Relaxed crystal structures

La3HfSb5 (P63/mcm), relaxed in r2SCAN:
{"group": "P6_3/mcm", "cell": {"a": 9.673, "c": 6.392}, "sites": [["La", "6g", 0.3818, 0, 0.25], ["Hf", "2b", 0, 0, 0], ["Sb", "4d", "1/3", "2/3", 0], ["Sb", "6g", 0.7447, 0, 0.25]]}

Ce3HfSb5 (P63/mcm), relaxed in r2SCAN:
{"group": "P6_3/mcm", "cell": {"a": 9.539, "c": 6.345}, "sites": [["Ce", "6g", 0.3834, 0, 0.25], ["Hf", "2b", 0, 0, 0], ["Sb", "4d", "1/3", "2/3", 0], ["Sb", "6g", 0.7412, 0, 0.25]]}

Hf5ZnSnSb2 (Cmcm), relaxed in r2SCAN:
{"group": "Cmcm", "cell": {"a": 14.844, "b": 8.555, "c": 5.761}, "sites": [["Hf", "8e", 0.3326, 0, 0], ["Hf", "4c", 0, 0.2663, 0.25], ["Hf", "8g", 0.1338, 0.8658, 0.25], ["Zn", "4a", 0, 0, 0], ["Sn", "4c", 0, 0.6124, 0.25], ["Sb", "8g", 0.3071, 0.6933, 0.25]]}

Ni2HfSb (P63/mmc), relaxed in r2SCAN:
{"group": "P6_3/mmc", "cell": {"a": 4.178, "c": 8.232}, "sites": [["Ni", "4f", "1/3", "2/3", 0.5966], ["Hf", "2c", "1/3", "2/3", 0.25], ["Sb", "2a", 0, 0, 0]]}
